Relaxed structures: I4/mmm Nd2O2Te(101) on Cmcm CaSO4(100)

3 cells of Nd2O2Te(101) on 2 of CaSO4(100), with [13-1] along [011]; the film is strained by +3.4% and +1.8% in the plane and −2.8% along its normal. The learned potential PET-MAD placed the film on the substrate, for up to three pairs of terminations. DFT then relaxed up to 6 Å on each side of the interface, with the rest of the substrate held and the rest of the film rigid, and the same atoms of each slab alone.

The interface (24 Ca, 30 Nd, 126 O, 24 S and 15 Te atoms), relaxed in r2SCAN+rVV10:
219
Lattice="6.1802 6.9712 0 -6.1802 6.9712 0 0 0 53.76" pbc="T T F"
O -0.053 1.747 7.187
O 0.054 5.233 7.189
O -0.053 8.718 7.187
O 0.054 12.204 7.189
O 1.854 2.918 8.198
O -1.852 4.059 8.198
O -1.854 6.402 8.202
O 4.326 6.402 8.202
O -4.326 7.545 8.195
O 1.854 7.545 8.195
O 1.854 9.889 8.198
O -1.852 11.03 8.198
S 0.934 1.746 8.256
S -0.934 5.231 8.26
S 0.934 8.717 8.256
S -0.934 12.202 8.26
Ca -4.07 5.231 8.433
Ca 2.111 5.231 8.433
Ca -2.115 8.716 8.434
Ca 4.066 8.716 8.434
O 0.186 1.744 9.549
O 0.186 8.715 9.549
O -0.185 5.231 9.551
O -0.185 12.202 9.551
O -3.146 5.23 10.641
O 3.034 5.231 10.641
O -3.033 8.712 10.641
O 3.147 8.712 10.641
Ca 0.917 1.743 11.815
O -1.27 2.926 11.822
O 1.27 4.045 11.82
S -4.026 5.229 11.831
Ca -0.918 5.229 11.816
S 2.154 5.229 11.831
O -4.911 6.411 11.824
O 1.269 6.411 11.824
O -1.269 7.532 11.823
O 4.911 7.532 11.823
S -2.154 8.714 11.832
Ca 0.917 8.714 11.815
S 4.026 8.714 11.832
O -1.27 9.897 11.822
O 1.271 11.017 11.82
Ca -0.918 12.201 11.816
O -3.157 5.228 13.024
O 3.023 5.228 13.024
O -3.023 8.714 13.024
O 3.157 8.714 13.024
O 0.067 1.743 14.12
O -0.067 5.228 14.12
O 0.067 8.714 14.12
O -0.067 12.2 14.12
S 0.94 1.743 15.308
O 1.824 2.922 15.308
O -1.824 4.049 15.308
Ca -4.013 5.228 15.308
S -0.94 5.228 15.308
Ca 2.167 5.228 15.308
O -1.824 6.408 15.308
O 4.356 6.408 15.308
O -4.356 7.534 15.308
O 1.824 7.535 15.308
Ca -2.167 8.714 15.308
S 0.94 8.714 15.308
Ca 4.013 8.714 15.308
O 1.824 9.894 15.308
O -1.824 11.02 15.308
S -0.94 12.2 15.308
O 0.067 1.743 16.496
O -0.067 5.228 16.496
O 0.067 8.714 16.496
O -0.067 12.2 16.496
O -3.157 5.228 17.592
O 3.023 5.228 17.592
O -3.023 8.714 17.592
O 3.157 8.714 17.592
Ca 0.923 1.743 18.781
O -1.266 2.922 18.781
O 1.266 4.049 18.781
S -4.03 5.228 18.781
Ca -0.923 5.228 18.781
S 2.15 5.228 18.781
O -4.914 6.408 18.781
O 1.266 6.408 18.781
O -1.266 7.534 18.781
O 4.914 7.534 18.781
S -2.15 8.714 18.781
Ca 0.923 8.714 18.781
S 4.03 8.714 18.781
O -1.266 9.894 18.781
O 1.266 11.02 18.781
Ca -0.923 12.2 18.781
O -3.157 5.228 19.969
O 3.023 5.228 19.969
O -3.023 8.714 19.969
O 3.157 8.714 19.969
O 0.067 1.743 21.065
O -0.067 5.228 21.065
O 0.067 8.714 21.065
O -0.067 12.2 21.065
S 0.947 1.763 22.248
O 1.832 2.941 22.228
O -1.835 4.047 22.241
Ca -4.041 5.231 22.214
O -1.832 6.418 22.245
Ca -2.149 8.74 22.236
S -0.951 5.231 22.253
Ca 2.188 5.23 22.261
O 4.375 6.409 22.313
O 1.829 7.529 22.272
O -4.353 7.55 22.293
S 0.943 8.713 22.257
Ca 4.023 8.703 22.26
O 1.833 9.89 22.267
O -1.804 11.022 22.295
S -0.904 12.199 22.298
O 0.066 1.795 23.446
O -0.093 5.227 23.465
O 0.064 8.712 23.452
O 0 12.198 23.453
O 2.674 5.016 24.511
O -3.211 5.204 24.457
O -2.895 8.888 24.503
O 3.352 8.745 24.559
Ca 1.003 1.754 25.582
S -4.003 5.24 25.698
Ca -0.949 5.295 25.728
O -4.88 6.437 25.742
O -1.266 7.574 25.728
Ca 0.937 8.65 25.672
S -2.119 8.786 25.762
O 1.278 11.03 25.824
S 2.135 5.155 25.861
S 4.045 8.773 25.867
O -1.203 2.966 25.97
O 1.294 6.379 25.966
O 4.927 7.597 26.031
O -1.18 9.919 25.968
O 1.161 4.039 26.148
Ca -0.671 12.333 26.564
O 3.236 5.142 26.827
O -3.072 5.237 26.831
O -3.104 8.761 26.857
O 2.987 8.865 26.888
O -0.116 11.542 28.603
Nd 2.16 10.551 28.741
Nd -2.197 10.311 28.832
Nd 0.01 3.356 29.009
O -1.943 4.466 29.04
O 1.999 4.372 29.12
Te 0.071 8.054 29.68
Te -4.18 7.92 30.014
Te 4.133 8.001 30.068
O 2.023 11.242 30.847
O -2.034 11.174 30.898
O -0.002 4.249 31.032
Nd -0.04 12.317 31.074
Nd 2.076 5.349 31.167
Nd -2.052 5.367 31.157
Nd -0.005 2.459 32.538
Nd -2.054 9.463 32.516
Nd 2.058 9.495 32.479
O 2.086 3.633 32.795
O -2.09 3.662 32.786
O 0.001 10.638 32.763
Te -4.118 6.791 33.767
Te 0.002 6.791 33.767
Te 4.122 6.791 33.767
O 0.002 3.012 34.722
O -2.058 9.984 34.722
O 2.063 9.984 34.722
Nd -2.059 4.216 35.031
Nd 2.061 4.216 35.031
Nd 0.001 11.187 35.031
Nd 0.002 1.145 36.252
Nd -2.058 8.117 36.252
Nd 2.062 8.117 36.252
O -2.059 2.345 36.566
O 2.061 2.345 36.566
O 0.001 9.316 36.566
Te -4.118 5.536 37.518
Te 0.002 5.536 37.518
Te 4.122 5.536 37.518
O 0.003 1.757 38.474
O -2.058 8.728 38.474
O 2.063 8.729 38.474
Nd -2.059 2.96 38.782
Nd 2.061 2.961 38.782
Nd 0.001 9.932 38.782
Nd -2.058 6.861 40.004
Nd 2.062 6.861 40.004
Nd 0.002 13.833 40.004
O -4.119 8.061 40.317
O 0.001 8.061 40.317
O 4.121 8.061 40.317
Te 0.002 4.281 41.269
Te -2.058 11.252 41.269
Te 2.062 11.252 41.269
O 0.004 0.478 42.285
O -2.056 7.45 42.285
O 2.064 7.45 42.285
Nd -4.119 8.65 42.551
Nd 0.001 8.65 42.551
Nd 4.121 8.65 42.551
Nd -2.055 5.709 43.956
Nd 2.065 5.709 43.956
Nd 0.005 12.681 43.956
O -4.115 6.888 44.193
O 0.005 6.888 44.193
O 4.125 6.888 44.193
Te 0.004 3.148 45.215
Te -2.056 10.119 45.215
Te 2.064 10.119 45.215
O -2.055 6.651 46.152
O 2.066 6.651 46.152
O 0.005 13.622 46.152
Nd -4.116 7.663 46.274
Nd 0.004 7.663 46.274
Nd 4.124 7.663 46.274

The strained slab of I4/mmm Nd2O2Te(101) alone (30 Nd, 30 O and 15 Te atoms), relaxed in r2SCAN+rVV10:
75
Lattice="6.1802 6.9712 0 -6.1802 6.9712 0 0 0 30.72" pbc="T T F"
Nd 0.096 3.423 6.746
Nd -1.963 10.395 6.746
Nd 2.156 10.395 6.746
O -1.964 4.436 6.784
O 2.157 4.436 6.784
O 0.097 11.407 6.784
Te -4.023 8.014 7.793
Te 0.097 8.014 7.793
Te 4.217 8.014 7.793
O 0.097 4.261 8.767
O -1.963 11.232 8.767
O 2.157 11.232 8.767
Nd -1.963 5.376 8.939
Nd 2.157 5.376 8.939
Nd 0.097 12.347 8.939
Nd 0.096 2.515 10.366
Nd -1.964 9.487 10.366
Nd 2.157 9.487 10.366
O -1.963 3.689 10.622
O 2.157 3.689 10.622
O 0.097 10.661 10.622
Te -4.024 6.831 11.609
Te 0.097 6.831 11.609
Te 4.217 6.831 11.609
O 0.097 3.052 12.565
O -1.963 10.023 12.565
O 2.157 10.023 12.565
Nd -1.964 4.255 12.873
Nd 2.156 4.255 12.873
Nd 0.096 11.226 12.873
Nd 0.097 1.185 14.095
Nd -1.963 8.156 14.095
Nd 2.157 8.156 14.095
O -1.964 2.385 14.408
O -4.024 9.356 14.408
O 0.096 9.356 14.408
Te -4.024 5.576 15.36
Te 0.097 5.576 15.36
Te 4.217 5.576 15.36
O 0.097 1.797 16.316
O -1.963 8.768 16.316
O 2.157 8.768 16.316
Nd -1.964 3 16.624
Nd 2.156 3 16.624
Nd 0.096 9.971 16.624
Nd -6.083 6.901 17.846
Nd -1.963 6.901 17.846
Nd 2.157 6.901 17.846
O -4.024 8.101 18.159
O 0.096 8.101 18.159
O 4.216 8.101 18.159
Te 0.097 4.321 19.111
Te -1.963 11.292 19.111
Te 2.157 11.292 19.111
O 0.099 0.518 20.127
O -1.961 7.489 20.127
O 2.159 7.489 20.127
Nd -4.025 8.69 20.393
Nd 0.096 8.69 20.393
Nd 4.216 8.69 20.393
Nd -1.961 5.749 21.799
Nd 2.16 5.749 21.799
Nd 0.099 12.72 21.799
O -4.021 6.928 22.035
O 0.099 6.928 22.035
O 4.219 6.928 22.035
Te 0.098 3.187 23.057
Te -1.962 10.158 23.057
Te 2.158 10.158 23.057
O -1.96 6.69 23.994
O 2.16 6.69 23.994
O 0.1 13.661 23.994
Nd -4.021 7.702 24.116
Nd 0.099 7.702 24.116
Nd 4.219 7.702 24.116
